Relaxed structures: KNaCa2Cl2Br4

In KNaCa2Cl2Br4, every Cl atom was replaced by F or I. Each began in the structure of KNaCa2Cl2Br4, and the atoms and the lattice relaxed within its symmetry.

KNaCa2F2Br4 (Amm2), relaxed in PBEsol (our DFT code):
{"group": "Amm2", "cell": {"a": 8.504, "b": 4.2, "c": 14.96}, "sites": [["Br", "4c", 0.2486, 0, 0.6364], ["Br", "4c", 0.2749, 0, 0.3636], ["Ca", "4c", 0.2524, 0, 0.9999], ["F", "2a", 0, 0, 0.9742], ["F", "2b", 0.5, 0, 0.0362], ["K", "2a", 0, 0, 0.7958], ["Na", "2b", 0.5, 0, 0.194]]}

KNaCa2F2Br4 (Amm2), relaxed in LDA (CP2K):
{"group": "Amm2", "cell": {"a": 8.396, "b": 4.128, "c": 14.689}, "sites": [["Br", "4c", 0.247, 0, 0.6376], ["Br", "4c", 0.2759, 0, 0.3615], ["Ca", "4c", 0.2527, 0, 0.9997], ["F", "2a", 0, 0, 0.9707], ["F", "2b", 0.5, 0, 0.0396], ["K", "2a", 0, 0, 0.7951], ["Na", "2b", 0.5, 0, 0.1971]]}

KNaCa2I2Br4 (Amm2), relaxed in PBEsol (our DFT code):
{"group": "Amm2", "cell": {"a": 11.407, "b": 4.175, "c": 13.709}, "sites": [["Br", "4c", 0.1943, 0, 0.3678], ["Br", "4c", 0.3243, 0, 0.6357], ["Ca", "4c", 0.2561, 0, 0.0021], ["I", "2a", 0, 0, 0.0773], ["I", "2b", 0.5, 0, 0.9041], ["K", "2a", 0, 0, 0.7767], ["Na", "2b", 0.5, 0, 0.2307]]}

KNaCa2I2Br4 (Amm2), relaxed in LDA (CP2K):
{"group": "Amm2", "cell": {"a": 11.262, "b": 4.128, "c": 13.261}, "sites": [["Br", "4c", 0.1961, 0, 0.3622], ["Br", "4c", 0.3214, 0, 0.6402], ["Ca", "4c", 0.2554, 0, 0.0019], ["I", "2a", 0, 0, 0.0765], ["I", "2b", 0.5, 0, 0.9067], ["K", "2a", 0, 0, 0.7767], ["Na", "2b", 0.5, 0, 0.2315]]}
